Relaxed structures: amorphous SiO2/HfO2 with an oxide layer of 75% Sr and 25% U

Each slab has the added oxide between SiO2 below and HfO2 above. Learned potentials melted, quenched and relaxed it. DFT then relaxed only its middle, for up to 12 steps.

A slab (Hf24O108Si24Sr6U2), relaxed in r2SCAN:
164
Lattice="10.5 0 0 0 10.5 0 0 0 29" pbc="T T F"
O 7.79 6.24 5.141
O 10.41 6.859 5.132
O 4.939 6.402 5.193
O 6.233 4.165 5.367
O 9.533 4.225 5.472
O 2.525 7.428 5.516
O 0.733 9.463 5.503
O 2.498 0.951 5.681
Si 6.339 5.727 5.697
Si 9.263 5.832 5.724
O 10.414 1.648 5.788
O 7.831 2.153 5.763
O 5.089 1.95 5.925
Si 0.988 7.881 5.852
Si 1.001 0.464 6.129
Si 6.422 2.822 6.234
Si 9.294 2.764 6.197
Si 3.802 6.824 6.308
Si 3.625 1.691 6.593
O 2.949 3.075 7.08
O 3.467 5.588 7.342
O 6.349 5.993 7.303
O 9.305 6.053 7.348
O 4.55 7.909 7.274
O 0.857 7.606 7.454
O 0.977 0.293 7.735
O 1.061 4.887 7.691
O 3.947 0.714 7.827
O 9.174 3.035 7.821
O 6.599 3.22 7.821
O 7.126 8.416 7.778
Si 2.572 4.368 7.954
Si 5.906 7.375 8.008
Si 0.24 6.236 8.084
O 9.079 9.995 8.467
O 6.504 0.295 8.571
Si 7.905 3.385 8.798
Si 7.565 9.588 8.797
Si 0.064 10.368 8.996
Si 4.959 0.633 9.082
O 2.998 4.059 9.483
O 7.943 4.835 9.569
O 5.652 7.077 9.556
O 0.513 6.549 9.668
O 4.822 2.071 9.838
O 0.594 9.166 9.926
O 10.374 1.102 10.024
O 7.825 2.313 10.001
O 4.48 9.875 9.975
O 7.452 8.914 10.335
O 2.364 1.699 10.506
Si 3.525 2.859 10.476
Si 1.136 7.763 10.63
O 2.782 7.985 10.697
Si 6.415 7.72 10.801
Si 0.879 1.689 11.153
Si 7.762 5.072 11.172
Si 3.867 9.071 11.253
O 0.514 3.231 11.531
Si 7.342 2.331 11.557
O 7.209 6.545 11.563
O 6.739 3.908 11.757
O 5.269 8.248 11.806
O 6.495 1.105 12.016
O 3.763 3.342 11.973
O 9.142 4.938 11.964
O 0.573 7.681 12.1
O 0.825 0.835 12.501
O 8.714 2.355 12.46
Si 9.803 3.577 12.544
Sr 9.819 9.546 12.525
O 3.6 9.973 12.528
Sr 5.877 10.03 13.51
Sr 2.86 1.553 13.562
Sr 4.835 4.538 13.646
O 10.176 3.75 14.069
O 5.383 2.127 14.691
O 4.256 6.569 14.884
O 9.786 9.171 14.919
O 2.72 3.497 15.147
O 7.465 4.037 15.126
O 10.007 6.178 15.202
O 7.108 7.77 15.303
Sr 1.844 6.852 15.412
O 4.652 9.598 15.504
O 2.397 0.443 15.844
Hf 9.421 4.394 15.785
Hf 5.296 7.675 16.039
Hf 9.053 7.754 15.998
U 6.593 2.475 16.159
O 7.683 0.749 16.286
O 0.264 2.959 16.414
Sr 10.472 0.329 16.544
Si 1.847 3.43 16.468
O 1.717 4.939 17.147
O 3.073 8.352 17.141
U 3.636 10.29 17.162
O 8.686 5.947 17.422
O 0.407 7.885 17.428
O 5.39 1.244 17.47
O 8.228 3.339 17.47
O 5.593 3.762 17.606
O 2.422 2.476 17.692
O 5.53 6.525 17.714
O 8.478 8.729 17.741
O 5.571 9.152 17.779
Hf 7.02 5.218 18.225
Hf 7.316 10.331 18.233
O 1.782 10.409 18.462
O 9.24 0.802 18.585
Hf 1.73 8.182 18.992
Hf 1.855 5.029 19.148
O 3.023 6.538 19.148
Hf 9.198 7.468 19.249
Hf 5.235 2.514 19.282
Hf 8.804 2.514 19.314
O 6.973 1.428 19.447
Hf 5.372 7.833 19.353
Hf 2.013 1.696 19.47
O 0.319 6.262 19.523
O 3.851 1.111 19.553
O 7.259 6.603 19.605
O 0.279 3.303 19.656
O 3.438 3.723 19.813
O 7.091 3.874 19.8
O 3.676 8.927 19.764
O 0.005 8.914 19.875
O 6.967 9.123 19.85
O 1.848 2.511 21.442
O 5.346 2.51 21.442
O 8.847 2.511 21.443
O 1.845 7.761 21.443
O 5.347 7.761 21.445
O 8.847 7.761 21.445
O 1.85 5.036 21.635
O 5.346 5.035 21.638
O 8.848 5.034 21.641
O 1.848 10.286 21.638
O 5.349 10.285 21.637
O 8.846 10.285 21.642
Hf 0.098 3.922 21.926
Hf 3.598 3.921 21.927
Hf 7.096 3.922 21.927
Hf 0.097 9.171 21.929
Hf 3.597 9.173 21.927
Hf 7.097 9.172 21.931
Hf 1.848 1.258 23.025
Hf 5.348 1.256 23.025
Hf 8.847 1.257 23.027
Hf 1.849 6.506 23.025
Hf 5.347 6.506 23.027
Hf 8.848 6.506 23.027
O 0.098 2.548 23.396
O 3.597 2.55 23.398
O 7.093 2.549 23.397
O 0.097 7.796 23.4
O 3.593 7.8 23.397
O 7.097 7.799 23.402
O 0.098 0.109 23.452
O 3.599 0.11 23.451
O 7.096 0.109 23.456
O 0.1 5.357 23.451
O 3.598 5.359 23.454
O 7.096 5.36 23.451

A slab (Hf24O108Si24Sr6U2), relaxed in r2SCAN:
164
Lattice="10.5 0 0 0 10.5 0 0 0 29" pbc="T T F"
O 7.074 5.351 5.027
O 8.519 3.264 5.098
O 4.987 6.878 5.187
O 9.658 9.838 5.219
O 0.181 1.954 5.367
O 0.359 4.674 5.379
O 10.15 7.222 5.39
O 5.812 2.971 5.465
O 3.707 4.437 5.502
O 2.232 6.563 5.457
O 7.643 7.976 5.468
Si 7.146 3.866 5.696
Si 6.57 6.749 5.678
Si 9.993 3.36 5.79
Si 3.713 6.039 5.85
Si 9.18 8.419 5.895
Si 0.029 0.477 6.018
Si 0.732 6.16 5.959
O 3.584 1.677 6.11
Si 4.358 3.107 6.199
O 1.559 10.446 6.227
Si 2.772 0.63 7.069
O 7.267 3.893 7.32
O 6.54 6.491 7.266
O 9.819 3.483 7.401
O 9.779 0.637 7.463
O 3.912 6.239 7.454
O 9.44 8.628 7.514
O 0.684 6.24 7.589
O 3.672 9.899 7.67
O 4.418 3.445 7.769
O 2.139 1.494 8.297
Si 8.556 4.02 8.275
Si 5.299 6.483 8.278
Si 9.726 9.904 8.539
O 8.817 5.601 8.598
O 2.215 8.23 8.579
O 5.05 7.957 8.83
Si 1.253 6.99 8.89
Si 3.683 8.831 8.895
Si 4.475 3.836 9.334
O 0.658 10.054 9.332
O 5.327 5.245 9.377
Si 1.369 0.989 9.649
O 8.563 10.063 9.623
O 8.54 3.212 9.684
O 2.282 6.145 9.761
O 10.44 7.264 9.846
Si 8.956 6.527 9.908
O 7.788 7.629 9.926
O 3.013 3.842 10.061
O 0.452 4.303 10.091
O 0.149 1.789 10.346
O 5.014 2.588 10.287
O 3.864 9.289 10.45
Si 9.914 3.187 10.592
O 2.586 1.046 10.693
Si 1.887 4.873 10.652
Si 8.031 9.013 10.79
O 6.547 9.626 11.108
Si 3.842 1.885 11.28
O 8.843 5.713 11.293
Si 5.005 9.605 11.573
O 4.777 0.685 11.943
O 9.006 8.816 12.007
O 9.42 3.361 12.144
O 1.721 5.323 12.139
Sr 7.109 1.97 12.511
O 3.337 2.729 12.537
Si 8.605 4.819 12.656
Sr 0.414 7.36 12.808
O 4.87 8.666 12.881
O 7.14 4.345 13.028
O 9.453 5.55 13.795
O 5.416 1.856 14.214
Sr 1.171 4.162 14.157
O 3.306 10.053 14.366
O 1.478 1.615 14.464
U 3.376 1.652 14.493
Si 4.558 9.005 14.481
O 7.989 1.196 14.912
O 1.462 6.404 14.896
O 5.842 9.746 15.16
O 3.367 3.498 15.271
O 4.147 7.663 15.262
Sr 5.637 5.572 15.422
U 6.369 1.189 16.002
Sr 10.214 1.198 16.173
Sr 9.813 6.301 16.159
O 0.281 3.587 16.304
O 0.727 8.36 16.44
O 4.328 1.501 16.514
O 6.497 3.2 16.482
Hf 2.452 7.055 16.457
O 3.732 5.451 16.865
Hf 3.939 3.547 17.384
O 1.452 0.315 17.839
O 6.218 5.404 17.831
O 1.279 5.735 17.785
O 6.396 0.319 17.898
O 8.964 2.5 17.948
O 8.969 7.76 17.976
O 9.173 10.295 18.1
Hf 0.289 3.873 18.23
O 9.047 5.048 18.157
O 5.711 8.061 18.291
Hf 0.441 9.047 18.281
O 2.374 3.002 18.397
O 2.428 7.998 18.395
Hf 7.362 3.796 18.451
Hf 7.434 8.981 18.594
O 5.249 2.941 18.799
Hf 1.959 1.197 19.527
Hf 5.747 6.465 19.483
Hf 9.132 1.232 19.604
Hf 1.969 6.472 19.606
Hf 5.719 1.208 19.693
O 0.294 2.416 19.715
Hf 9.133 6.484 19.66
O 0.286 7.695 19.836
O 7.429 2.382 19.936
O 3.869 5.672 19.947
O 3.857 0.44 19.985
O 0.367 5.139 20.106
O 7.346 5.115 20.105
O 7.471 7.641 20.067
O 0.404 10.406 20.13
O 7.365 10.359 20.139
O 2.118 1.14 21.765
O 5.623 1.137 21.765
O 9.121 1.139 21.768
O 2.118 6.391 21.767
O 5.623 6.387 21.762
O 9.124 6.388 21.762
O 2.122 3.861 21.962
O 5.621 3.859 21.955
O 9.122 3.86 21.964
O 2.12 9.112 21.964
O 5.622 9.109 21.958
O 9.12 9.111 21.959
Hf 3.872 4.975 22.246
Hf 7.372 4.974 22.245
Hf 3.872 10.224 22.247
Hf 7.372 10.226 22.249
Hf 0.372 4.976 22.251
Hf 0.369 10.226 22.251
Hf 5.621 2.389 23.348
Hf 5.622 7.637 23.348
Hf 9.12 7.638 23.348
Hf 2.121 2.388 23.351
Hf 9.121 2.388 23.355
Hf 2.12 7.639 23.352
O 0.371 1.094 23.726
O 3.871 1.092 23.72
O 7.372 1.094 23.724
O 0.369 6.343 23.725
O 3.873 6.341 23.721
O 7.372 6.343 23.718
O 0.372 3.537 23.778
O 3.872 3.534 23.773
O 7.367 3.536 23.775
O 0.368 8.786 23.776
O 3.872 8.783 23.775
O 7.37 8.785 23.776

A slab (Hf24O108Si24Sr6U2), relaxed in r2SCAN:
164
Lattice="10.5 0 0 0 10.5 0 0 0 30" pbc="T T F"
O 1.726 0.815 5.5
O 8.563 4.352 5.553
O 8.873 7.211 5.633
O 9.904 9.843 5.621
O 4.494 1.259 5.699
O 7.326 1.817 5.824
O 9.898 2.016 5.858
O 2.766 3.223 5.881
O 5.592 3.574 6.105
Si 0.227 0.651 6.162
Si 2.967 1.622 6.192
Si 8.563 2.838 6.239
Si 8.208 5.837 6.209
O 6.58 5.995 6.162
Si 5.797 2.002 6.366
O 1.761 5.754 6.386
Si 9.53 8.482 6.448
Si 2.728 4.519 6.835
Si 5.654 4.928 6.97
O 0.451 7.987 7.002
O 4.114 5.325 7.096
Si 1.43 6.865 7.537
O 8.553 8.902 7.662
O 0.432 0.506 7.777
O 2.876 1.287 7.786
O 8.64 5.703 7.78
O 5.712 1.647 7.937
O 8.455 3.114 7.853
O 2.188 3.916 8.25
O 2.737 7.598 8.167
O 6.353 4.644 8.417
Si 7.969 4.474 8.627
Si 1.719 0.686 8.761
O 0.811 6.047 8.789
O 6.681 10.021 9.08
Si 8.082 9.222 9.159
Si 5.846 0.846 9.354
Si 2.666 8.294 9.635
O 1.928 9.777 9.556
O 1.55 1.911 9.836
Si 2.214 3.42 9.78
O 7.749 7.838 9.99
O 9.198 9.991 9.976
O 4.566 0.264 10.205
O 8.344 4.545 10.16
Si 0.87 6.036 10.375
O 4.053 8.406 10.355
O 6.625 1.721 10.506
O 3.691 3.411 10.461
O 1.402 4.536 10.671
O 1.716 7.427 10.684
O 10.021 6.307 11.197
Si 4.746 9.522 11.386
Si 8.782 5.269 11.553
Si 7.376 7.825 11.557
Sr 0.2 9.637 11.585
O 5.937 8.449 11.797
Si 6.49 1.452 12.098
O 7.598 6.307 12.079
Hf 4.187 3.675 12.333
O 5.49 0.213 12.492
O 0.803 1.328 12.53
O 8.369 8.797 12.514
O 9.166 4.203 12.615
O 3.571 9.305 12.732
O 7.877 0.976 12.838
O 6.042 2.848 12.786
O 4.682 5.481 12.957
O 2.294 3.97 13.115
O 3.612 1.883 13.21
Si 8.162 10.028 13.577
U 1.73 2.237 13.865
Sr 7.973 3.422 14.302
O 9.59 10.249 14.334
Si 4.823 6.054 14.464
O 5.135 7.663 14.628
U 4.19 9.819 14.557
O 2.293 0.275 14.809
O 7.17 9.715 14.833
O 0.047 3.233 15.056
O 3.308 5.849 15.144
O 5.931 5.144 15.273
O 9.497 5.795 15.462
O 2.976 3.162 15.716
O 4.776 0.492 15.881
Sr 7.377 7.152 15.946
Si 10.288 4.513 16.009
Si 2.823 4.714 16.175
Sr 0.725 7.531 16.156
Hf 8.757 10.371 16.24
O 7.742 1.793 16.42
O 3.248 8.73 16.358
O 1.264 5.08 16.508
Sr 5.541 2.916 16.746
O 9.207 8.559 16.703
O 10.204 1.037 17.086
Sr 2.048 1.31 17.133
O 9.374 3.997 17.274
O 3.765 4.862 17.497
Hf 8.831 2.056 18.165
Hf 3.291 8.462 18.313
O 8.046 0.086 18.407
O 7.101 6.415 18.471
O 7.131 3.364 18.576
O 1.923 7.093 18.556
O 2.354 10.138 18.733
O 1.791 3.16 18.776
Hf 8.491 5.054 18.918
Hf 3.389 4.332 19.346
O 9.935 6.236 19.328
O 4.894 7.972 19.289
O 4.575 2.729 19.352
O 9.447 3.406 19.732
O 10.143 1.033 19.952
Hf 6.19 6.85 20.209
Hf 8.461 10.127 20.243
O 4.964 5.126 20.321
Hf 0.89 6.989 20.311
O 10.18 8.872 20.257
Hf 0.72 2.982 20.401
Hf 6.229 3.22 20.358
Hf 1.222 10.239 20.375
O 1.885 4.985 20.73
O 7.415 1.494 20.791
O 7.47 4.994 20.767
O 7.426 8.47 20.801
O 2.065 1.514 20.917
O 2.233 8.494 20.854
O 0.904 3.254 22.479
O 6.154 3.254 22.485
O 0.902 6.755 22.48
O 6.152 6.756 22.485
O 0.902 10.253 22.48
O 6.151 10.255 22.486
O 3.433 3.255 22.678
O 8.681 3.255 22.682
O 3.431 6.754 22.679
O 8.679 6.758 22.683
O 3.43 10.255 22.679
O 8.679 10.255 22.682
Hf 2.319 1.505 22.963
Hf 7.568 1.506 22.971
Hf 2.32 5.003 22.963
Hf 7.57 5.005 22.969
Hf 2.318 8.504 22.963
Hf 7.566 8.506 22.972
Hf 4.905 3.253 24.069
Hf 10.157 3.254 24.067
Hf 4.903 6.753 24.069
Hf 10.155 6.755 24.066
Hf 4.902 10.254 24.07
Hf 10.155 10.254 24.067
O 0.95 1.505 24.434
O 6.199 1.504 24.442
O 0.951 5.002 24.434
O 6.199 5.004 24.439
O 0.95 8.505 24.437
O 6.198 8.504 24.444
O 3.758 1.505 24.492
O 9.01 1.506 24.495
O 3.759 5.004 24.493
O 9.011 5.007 24.494
O 3.757 8.504 24.491
O 9.01 8.507 24.495

A slab (Hf24O108Si24Sr6U2), relaxed in r2SCAN:
164
Lattice="10.5 0 0 0 10.5 0 0 0 29" pbc="T T F"
O 9.453 1.031 5.03
O 2.692 1.472 5.043
O 0.976 9.902 5.022
O 9.105 8.671 5.229
O 3.424 9.337 5.216
O 3.265 4.152 5.265
O 4.354 6.725 5.289
O 8.498 3.562 5.412
Si 9.963 10.041 5.542
Si 2.359 10.477 5.638
O 0.69 3.065 5.661
O 5.934 4.643 5.7
Si 9.647 2.476 5.825
Si 2.338 2.895 5.793
O 8.193 6.123 5.756
Si 4.397 5.188 5.904
Si 4.208 8.184 6.036
Si 7.524 4.675 6.14
O 5.645 8.907 6.314
Si 8.807 7.499 6.362
O 10.143 7.243 7.226
O 9.979 10.101 7.164
O 2.252 0.192 7.27
O 2.799 2.696 7.35
O 9.347 2.107 7.389
O 3.351 7.867 7.389
O 7.481 0.161 7.516
O 3.961 5.355 7.472
O 7.769 8.031 7.469
Si 6.704 9.219 7.499
O 7.533 4.379 7.727
Si 9.003 0.622 7.946
Si 2.952 1.328 8.214
Si 3.072 6.487 8.224
O 1.5 6.109 8.357
O 4.458 0.77 8.478
Si 0.451 7.341 8.655
O 5.839 9.031 8.855
Si 7.246 4.435 9.319
O 1.471 8.54 9.293
O 8.844 0.364 9.558
O 5.651 4.496 9.57
O 3.888 6.567 9.618
Si 5.006 10.208 9.571
O 2.319 1.589 9.666
O 9.886 7.325 9.854
O 7.943 3.14 10.034
O 7.901 5.72 10.036
O 3.103 4.134 10.128
Si 4.358 5.164 10.291
O 3.754 9.539 10.386
O 6.112 0.487 10.461
Si 2.336 8.753 10.662
Si 7.698 0.111 10.769
Si 2.577 2.748 10.79
Si 9.235 6.204 10.842
O 10.407 5.076 10.908
O 1.13 2.846 11.48
O 7.756 9.205 11.487
Si 8.034 2.84 11.64
O 2.421 7.364 11.557
O 4.703 5.463 11.848
O 8.126 1.249 11.869
O 3.696 2.345 11.887
O 1.74 9.555 12.035
Si 0.261 4.051 12.136
O 6.693 3.559 12.213
O 8.843 6.733 12.295
O 9.251 3.463 12.484
Sr 9.691 9.026 12.902
Sr 6.419 7.52 12.991
Si 2.345 8.141 13.021
U 4.956 3.793 13.21
Sr 3.571 0.476 13.42
O 0.863 4.612 13.47
O 3.794 8.562 13.553
O 5.461 1.957 13.948
O 1.192 7.817 14.071
O 3.537 3.892 14.393
O 5.965 5.357 14.393
Sr 9.533 5.649 14.516
O 8.223 8.26 14.618
O 7.551 1.67 15.66
O 3.797 1.293 15.811
O 7.921 4.339 15.759
Si 6.529 5.123 15.933
U 5.674 1.622 16.152
Sr 1.912 3.176 16.395
Hf 8.559 8.326 16.528
O 10.309 4.275 16.604
O 6.589 6.647 16.563
Sr 1.47 7.57 16.612
O 10.446 1.512 16.697
O 5.563 3.98 16.684
O 9.628 6.701 16.771
O 10.193 9.353 16.826
O 5.961 10.226 16.758
Hf 8.965 2.779 16.854
O 2.097 9.211 18.128
Hf 0.708 0.2 18.157
O 2.094 1.683 18.248
O 7.461 2.054 18.16
O 5.015 1.723 18.313
O 1.522 5.41 18.335
O 7.509 8.729 18.276
Hf 9.983 5.359 18.365
O 7.432 5.169 18.55
Hf 6.276 6.869 18.652
Hf 5.836 10.261 18.835
O 9.556 3.318 18.903
Hf 5.96 3.713 18.864
O 4.741 5.633 18.901
O 4.847 8.455 18.886
O 9.78 7.182 19.395
O 9.647 0.101 19.456
Hf 3.187 1.819 19.896
Hf 8.503 1.882 19.933
Hf 2.917 5.178 19.887
Hf 3.063 8.943 19.885
O 4.299 3.521 19.973
Hf 8.693 8.67 19.998
O 4.338 0.095 20.116
O 1.808 0.073 20.349
O 7.212 0.094 20.295
O 7.077 3.24 20.43
O 1.873 3.523 20.421
O 2.329 7.094 20.361
O 7.13 7.361 20.394
O 3.127 1.818 22.038
O 8.378 1.818 22.039
O 3.127 5.312 22.036
O 8.376 5.314 22.041
O 3.125 8.817 22.033
O 8.374 8.816 22.038
O 0.599 1.821 22.234
O 5.849 1.813 22.227
O 0.597 5.316 22.232
O 5.848 5.31 22.232
O 0.597 8.817 22.234
O 5.847 8.812 22.23
Hf 1.713 0.068 22.52
Hf 6.964 0.063 22.52
Hf 1.716 3.569 22.522
Hf 6.967 3.562 22.52
Hf 1.712 7.066 22.517
Hf 6.962 7.062 22.521
Hf 4.381 1.812 23.621
Hf 9.63 1.817 23.625
Hf 4.378 5.31 23.621
Hf 9.629 5.315 23.625
Hf 4.376 8.811 23.619
Hf 9.626 8.815 23.624
O 0.274 0.068 24.045
O 3.083 0.063 23.993
O 5.525 0.062 24.043
O 8.332 0.066 23.996
O 3.086 3.566 23.997
O 5.528 3.559 24.046
O 8.335 3.566 23.997
O 0.274 7.065 24.046
O 3.082 7.067 23.989
O 5.523 7.06 24.045
O 8.331 7.069 23.996
O 0.278 3.568 24.05

A slab (Hf24O108Si24Sr6U2), relaxed in r2SCAN:
164
Lattice="10.5 0 0 0 10.5 0 0 0 29" pbc="T T F"
O 9.097 1.572 5.193
O 8.231 4.339 5.282
O 7.171 6.848 5.283
O 8.261 9.441 5.339
O 0.413 10.182 5.582
Si 9.341 0.075 5.844
O 3.192 10.084 5.934
Si 8.939 3.014 5.985
O 5.529 4.785 5.954
Si 7.1 5.345 5.963
Si 7.196 8.347 5.971
O 5.653 8.899 5.989
O 5.599 0.946 6.167
O 2.897 3.779 6.406
O 10.487 3.394 6.496
Si 4.717 10.113 6.554
Si 1.708 10.411 6.566
O 1.726 1.472 7.005
O 7.702 2.66 7.009
Si 4.393 4.19 7.012
Si 1.526 3.075 7.07
Si 6.295 1.896 7.306
O 9.164 0.213 7.462
O 7.541 5.536 7.523
O 7.702 8.119 7.5
O 5.116 2.912 7.708
O 1.435 9.415 7.822
O 1.359 6.36 7.887
O 4.138 5.215 8.245
O 4.487 10.1 8.163
O 6.744 0.899 8.497
Si 7.386 6.855 8.467
O 1.603 3.578 8.603
Si 1.609 7.903 8.555
Si 8.28 0.438 8.782
Si 1.151 5.122 8.988
O 5.848 6.997 8.966
O 3.209 7.683 8.953
Si 4.344 6.535 9.198
O 9.174 1.621 9.485
O 10.171 5.296 9.604
O 8.332 6.972 9.729
O 0.443 7.882 9.694
Si 4.418 0.012 9.775
O 8.128 9.783 9.919
O 4.693 1.637 10.077
O 7.496 3.453 10.248
O 2.059 5.414 10.262
Si 9.836 6.781 10.304
O 2.965 10.106 10.445
O 5.593 9.79 10.605
Si 8.513 2.287 10.78
O 4.407 6.048 10.763
U 5.607 3.216 11.081
Si 7.094 10.05 11.2
O 7.346 1.248 11.336
Si 3.132 5.268 11.426
O 3.678 3.72 11.523
O 1.03 0.939 11.681
O 9.622 2.74 11.877
O 9.859 6.823 11.878
Si 2.302 10.451 11.924
O 6.469 4.619 12.254
O 3.553 0.672 12.649
O 7.3 9.299 12.558
Si 10.486 1.581 12.771
O 2.438 5.725 12.751
O 5.574 2.268 12.879
O 1.779 9.38 13.022
Sr 0.005 4.978 13.261
O 9.464 0.669 13.514
Sr 9.46 8.75 13.521
Si 4.46 1.439 13.697
O 0.909 2.494 13.773
Si 6.468 4.944 13.917
O 4.896 5.073 14.193
O 7.259 6.281 14.431
O 3.778 7.854 14.402
O 3.516 2.481 14.512
O 7.291 3.783 14.681
Hf 3.235 5.979 14.668
O 5.158 0.571 14.836
O 1.217 7.039 14.864
Si 1.977 2.877 14.953
O 1.828 4.459 15.024
Sr 6.007 8.514 14.998
Hf 2.155 8.888 14.988
Sr 7.358 1.427 15.558
O 9.816 4.625 15.597
O 0.276 9.503 15.591
O 8.212 9.292 15.793
O 1.95 2.088 16.337
Hf 7.963 5.162 16.262
O 3.317 9.862 16.33
Hf 0.628 5.918 16.549
O 2.99 6.112 16.65
Hf 3.975 1.392 16.663
O 5.525 2.567 16.859
O 6.015 5.218 16.953
O 9.066 6.653 17.044
U 9.602 9.35 17.251
O 5.144 7.798 17.373
O 5.889 0.139 17.532
O 0.81 7.68 17.634
O 8.485 0.794 17.707
Sr 10.195 2.559 17.681
O 8.04 3.86 17.839
O 1.08 4.48 17.826
O 0.533 0.224 17.891
Hf 4.521 6.027 18.022
Hf 4.514 9.394 18.286
O 3.474 0.887 18.512
Hf 6.095 3.618 18.52
O 3.937 3.893 18.545
O 8.396 9.007 18.829
Hf 7.115 0.271 19.182
Hf 1.773 0.327 19.442
Hf 2.17 4.222 19.44
O 2.929 9.025 19.398
O 3.068 6.124 19.458
Sr 8.275 6.564 19.541
Hf 1.571 7.493 19.489
O 5.932 5.481 19.587
O 6.25 2.035 19.74
O 1.103 2.294 19.759
O 5.794 9.371 19.845
O 0.523 5.77 19.964
O 0.506 9.198 19.974
O 1.908 0.45 21.542
O 7.16 0.457 21.549
O 7.16 3.948 21.549
O 1.91 3.954 21.543
O 1.91 7.452 21.547
O 7.159 7.452 21.548
O 4.632 0.453 21.738
O 9.881 0.451 21.738
O 4.632 3.951 21.741
O 9.882 3.953 21.74
O 4.633 7.451 21.742
O 9.881 7.452 21.741
Hf 0.496 2.202 22.024
Hf 5.75 2.202 22.034
Hf 0.498 5.703 22.029
Hf 5.747 5.701 22.031
Hf 0.497 9.202 22.028
Hf 5.747 9.203 22.029
Hf 3.16 0.45 23.127
Hf 8.413 0.451 23.132
Hf 3.16 3.95 23.13
Hf 8.413 3.951 23.133
Hf 3.161 7.45 23.131
Hf 8.412 7.451 23.132
O 1.866 2.203 23.497
O 7.117 2.205 23.512
O 1.866 5.702 23.505
O 7.117 5.703 23.504
O 1.867 9.206 23.502
O 7.117 9.205 23.502
O 4.308 2.199 23.556
O 9.561 2.201 23.553
O 4.308 5.7 23.556
O 9.559 5.702 23.555
O 4.307 9.201 23.553
O 9.559 9.202 23.555

A slab (Hf24O108Si24Sr6U2), relaxed in r2SCAN:
164
Lattice="10.5 0 0 0 10.5 0 0 0 30" pbc="T T F"
O 8.393 4.509 5.447
O 8.244 7.063 5.436
O 7.973 9.884 5.521
O 0.347 5.81 5.658
O 7.394 2.097 5.789
O 5.726 4.216 5.921
O 3.001 4.612 5.95
Si 9.213 5.822 5.973
O 9.852 1.128 6.125
Si 7.237 3.66 6.225
Si 8.248 0.815 6.297
Si 8.273 8.459 6.278
O 0.649 3.451 6.368
Si 1.443 4.853 6.461
O 4.195 2.248 6.558
Si 4.308 3.884 6.645
O 9.821 8.393 6.715
Si 0.405 1.994 7.005
O 1.873 1.411 7.255
O 1.326 9.439 7.525
Si 3.43 1.327 7.645
O 9.158 5.789 7.6
O 7.431 8.527 7.693
O 3.8 10.243 7.75
O 7.485 3.846 7.838
O 7.784 0.582 7.851
O 1.698 5.361 7.991
Si 0.031 8.687 8.117
O 4.382 4.26 8.249
O 3.086 7.684 8.312
O 10.147 2.132 8.4
Si 2.68 9.255 8.372
Si 8.338 4.94 8.696
Si 7.905 9.722 8.732
Si 1.965 6.646 8.931
O 0.535 7.417 8.988
O 3.798 1.893 9.117
O 9.495 9.501 9.061
O 7.31 5.899 9.453
Si 4.435 3.299 9.599
O 9.387 4.263 9.708
Si 9.768 2.695 9.857
O 2.284 9.719 9.908
O 5.933 2.946 10.101
O 7.146 9.917 10.139
O 2.519 6.241 10.374
O 5.832 7.83 10.402
O 8.468 1.927 10.48
Si 6.491 6.392 10.729
O 0.54 2.509 10.807
O 3.448 3.875 10.758
O 4.568 10.073 11.039
O 5.175 5.558 11.069
Si 5.964 9.271 11.101
Si 7.053 2.507 11.2
Si 2.991 10.271 11.249
Si 3.559 5.411 11.346
O 2.782 1.335 11.624
O 7.553 3.864 11.894
O 7.499 6.433 12.02
Si 1.426 2.118 12.104
O 6.628 1.375 12.213
Sr 8.621 10.335 12.359
O 6.377 9.159 12.631
O 2.473 9.521 12.622
O 0.547 0.826 12.783
O 3.288 5.887 12.824
Si 7.953 5.061 12.902
O 1.541 3.242 13.196
O 9.447 4.912 13.409
O 10.457 8.859 13.515
Si 1.131 9.931 13.541
Sr 5.029 0.599 13.832
Sr 5.483 7.144 13.903
Sr 1.176 5.846 14.018
O 6.829 5.117 14.074
O 5.155 2.962 14.446
O 8.632 0.677 14.603
Sr 10.193 2.656 14.621
O 1.549 10.386 15.041
O 6.902 8.485 15.499
U 5.882 4.035 15.73
O 4.356 5.622 15.664
O 7.959 2.891 15.836
O 2.1 7.685 15.828
Sr 9.289 8.847 15.765
O 6.239 0.776 15.94
Si 7.789 1.239 15.869
O 9.213 6.334 15.907
O 4.129 9.457 16.137
O 0.613 4.328 16.301
O 6.849 5.32 16.65
O 3.711 2.677 16.752
Hf 2.238 9.591 16.795
Hf 3.406 6.742 17.022
Hf 5.952 9.264 16.95
O 8.525 0.506 17.142
U 9.132 5.099 17.259
O 0.736 1.743 17.371
Hf 1.98 3.273 17.411
O 5.096 7.504 17.838
O 0.319 9.551 17.765
O 6.203 3.17 17.968
O 2.704 5.169 18.074
O 2.362 8.05 18.315
Hf 4.726 1.921 18.398
O 10.027 6.605 18.352
O 5.799 0.231 18.529
O 3.008 0.36 18.498
O 9.249 3.634 18.478
O 7.337 8.607 18.509
Hf 9.883 0.877 18.591
O 7.52 5.392 19.066
Hf 0.604 8.033 19.191
O 2.872 2.917 19.352
O 8.113 1.578 19.543
Hf 6.38 7.049 19.46
Hf 7.339 3.446 19.78
Hf 7.219 10.194 19.84
O 9.349 9.707 19.899
Hf 3.01 4.942 20.073
O 4.786 5.799 20.105
O 0.542 1.653 20.242
O 5.473 2.405 20.231
Hf 2.265 0.682 20.277
O 1.454 6.191 20.403
O 1.364 9.467 20.466
O 5.998 8.897 20.745
O 7.07 6.565 21.334
O 9.513 7.558 21.41
O 8.765 3.5 21.567
O 3.728 3.998 21.803
O 6.359 0.617 21.912
O 9.066 0.721 21.941
O 6.256 4.064 21.922
O 3.796 7.468 21.927
Hf 10.153 9.529 21.877
O 3.746 0.619 21.963
O 0.974 4.091 22.146
Hf 0.304 6.088 22.129
Hf 5.236 2.345 22.299
Hf 5.342 5.879 22.329
Hf 10.404 2.289 22.406
O 1.046 0.432 22.47
Hf 5.143 9.558 22.641
O 1.068 8.036 22.676
Hf 7.917 7.3 23
O 5.941 7.827 23.13
Hf 7.828 3.992 23.324
O 9.221 5.724 23.336
Hf 2.522 4.094 23.448
O 8.656 9.2 23.439
Hf 7.696 0.679 23.477
Hf 2.621 0.815 23.609
Hf 2.762 7.441 23.585
O 3.869 2.415 23.839
O 6.59 2.431 23.807
O 3.947 5.707 23.848
O 6.791 5.666 23.826
O 1.492 5.85 23.89
O 9.065 2.348 23.958
O 1.391 2.424 24.011
O 3.323 9.396 24.034
O 6.08 10.236 24.216
